Relaxed surfaces of FeZn (P4/nmm)

Miller indices refer to the conventional cell with roughly a = 2.9 Å, c = 6.2 Å. A slab's termination, or an adsorbate's site, needn't be the most stable one. Unless it was free, the lattice is the bulk crystal's, which may come from another functional.

A (103) slab (28 Fe and 28 Zn atoms), relaxed in r2SCAN:
56
Lattice="2.986 0 0 0 21.2834 0 0 0 26.5315" pbc="T T F"
Zn 2.239 18.285 7.205
Fe 0.746 20.387 7.626
Fe 2.239 0.98 7.893
Zn 0.746 3.037 8.194
Zn 2.239 5.099 8.675
Zn 2.239 15.873 8.662
Fe 0.746 7.215 9.115
Fe 0.746 17.873 9.148
Fe 2.239 9.096 9.387
Fe 2.239 19.804 9.416
Zn 0.746 11.183 9.726
Zn 0.746 0.531 9.968
Zn 2.239 13.328 10.052
Zn 2.239 2.608 10.381
Fe 0.746 15.33 10.638
Fe 0.746 4.671 10.755
Fe 2.239 6.587 10.898
Fe 2.239 17.247 10.952
Zn 0.746 19.29 11.443
Zn 0.746 8.609 11.46
Zn 2.239 10.693 11.872
Zn 2.239 0.083 12.067
Fe 0.746 12.794 12.195
Fe 2.239 14.687 12.42
Fe 0.746 2.165 12.472
Fe 2.239 4.072 12.596
Zn 0.746 6.146 12.957
Zn 0.746 16.74 12.979
Zn 2.239 8.185 13.575
Zn 2.239 18.874 13.553
Fe 0.746 10.258 13.935
Fe 2.239 12.166 14.06
Fe 0.746 20.927 14.111
Fe 2.239 1.537 14.337
Zn 0.746 14.248 14.464
Zn 0.746 3.638 14.66
Zn 2.239 5.721 15.072
Zn 2.239 16.324 15.089
Fe 0.746 7.743 15.634
Fe 0.746 18.367 15.579
Fe 2.239 9.659 15.777
Fe 2.239 20.284 15.894
Zn 0.746 11.722 16.151
Zn 0.746 1.002 16.48
Zn 2.239 13.8 16.563
Zn 2.239 3.147 16.805
Fe 0.746 5.235 17.145
Fe 0.746 15.81 17.116
Fe 2.239 7.115 17.417
Fe 2.239 17.741 17.384
Zn 0.746 9.232 17.857
Zn 0.746 19.741 17.87
Zn 2.239 11.293 18.338
Fe 0.746 13.351 18.639
Fe 2.239 15.227 18.906
Zn 0.746 17.329 19.327

A (103) slab (28 Fe and 28 Zn atoms), relaxed in r2SCAN:
56
Lattice="2.986 0 0 0 21.2834 0 0 0 24.9196" pbc="T T F"
Zn 2.239 7.694 7.136
Zn 2.239 18.336 7.136
Fe 0.746 9.765 7.585
Fe 0.746 20.406 7.585
Fe 2.239 1.002 7.836
Fe 2.239 11.644 7.836
Zn 0.746 3.074 8.165
Zn 0.746 13.715 8.165
Zn 2.239 5.186 8.537
Zn 2.239 15.828 8.537
Fe 0.746 7.197 9.072
Fe 0.746 17.838 9.072
Fe 2.239 9.132 9.366
Fe 2.239 19.774 9.366
Zn 0.746 0.506 9.908
Zn 0.746 11.148 9.908
Zn 2.239 2.584 10.326
Zn 2.239 13.225 10.326
Fe 0.746 4.672 10.671
Fe 0.746 15.314 10.671
Fe 2.239 6.568 10.871
Fe 2.239 17.21 10.871
Zn 0.746 8.612 11.393
Zn 0.746 19.254 11.393
Zn 2.239 0.062 12.001
Zn 2.239 10.704 12.001
Fe 0.746 2.145 12.397
Fe 0.746 12.786 12.397
Fe 2.239 4.058 12.523
Fe 2.239 14.699 12.523
Zn 0.746 6.141 12.918
Zn 0.746 16.782 12.918
Zn 2.239 8.232 13.527
Zn 2.239 18.874 13.527
Fe 0.746 10.276 14.049
Fe 0.746 20.918 14.049
Fe 2.239 1.53 14.248
Fe 2.239 12.172 14.248
Zn 0.746 3.619 14.593
Zn 0.746 14.261 14.593
Zn 2.239 5.696 15.012
Zn 2.239 16.338 15.012
Fe 0.746 7.712 15.553
Fe 0.746 18.354 15.553
Fe 2.239 9.647 15.848
Fe 2.239 20.289 15.848
Zn 0.746 1.016 16.383
Zn 0.746 11.658 16.383
Zn 2.239 3.129 16.754
Zn 2.239 13.771 16.754
Fe 0.746 5.2 17.084
Fe 0.746 15.842 17.084
Fe 2.239 7.079 17.335
Fe 2.239 17.721 17.335
Zn 0.746 9.15 17.784
Zn 0.746 19.792 17.784

A (205) slab (24 Fe and 24 Zn atoms), relaxed in r2SCAN:
48
Lattice="2.986 0 0 0 18.839 0 0 0 24.7438" pbc="T T F"
Zn 2.239 0.51 7.131
Fe 0.746 2.618 7.404
Fe 2.239 4.51 7.507
Zn 0.746 6.593 7.617
Zn 2.239 8.691 7.946
Fe 0.746 10.835 8.222
Fe 2.239 12.729 8.356
Zn 0.746 14.826 8.545
Zn 2.239 16.972 8.731
Fe 0.746 0.188 9.096
Fe 2.239 2.151 9.231
Zn 0.746 4.212 9.613
Zn 2.239 6.332 9.827
Fe 2.239 10.355 10.049
Fe 0.746 8.428 10.05
Zn 0.746 12.418 10.463
Zn 2.239 14.533 10.731
Fe 0.746 16.65 10.905
Fe 2.239 18.561 10.937
Zn 0.746 1.801 11.294
Zn 2.239 3.937 11.734
Fe 0.746 6.055 11.941
Fe 2.239 7.976 11.924
Zn 0.746 10.078 12.135
Zn 2.239 12.173 12.608
Fe 0.746 14.274 12.82
Fe 2.239 16.195 12.802
Zn 0.746 18.314 13.011
Zn 2.239 1.611 13.451
Fe 0.746 3.69 13.808
Fe 2.239 5.601 13.839
Zn 0.746 7.718 14.013
Zn 2.239 9.834 14.279
Fe 0.746 11.896 14.696
Fe 2.239 13.823 14.694
Zn 0.746 15.919 14.917
Zn 2.239 18.039 15.131
Fe 0.746 1.261 15.513
Fe 2.239 3.224 15.65
Zn 0.746 5.279 16.013
Zn 2.239 7.424 16.198
Fe 0.746 9.521 16.385
Fe 2.239 11.414 16.522
Zn 0.746 13.56 16.798
Zn 2.239 15.658 17.125
Fe 0.746 17.741 17.237
Fe 2.239 0.794 17.34
Zn 0.746 2.903 17.614
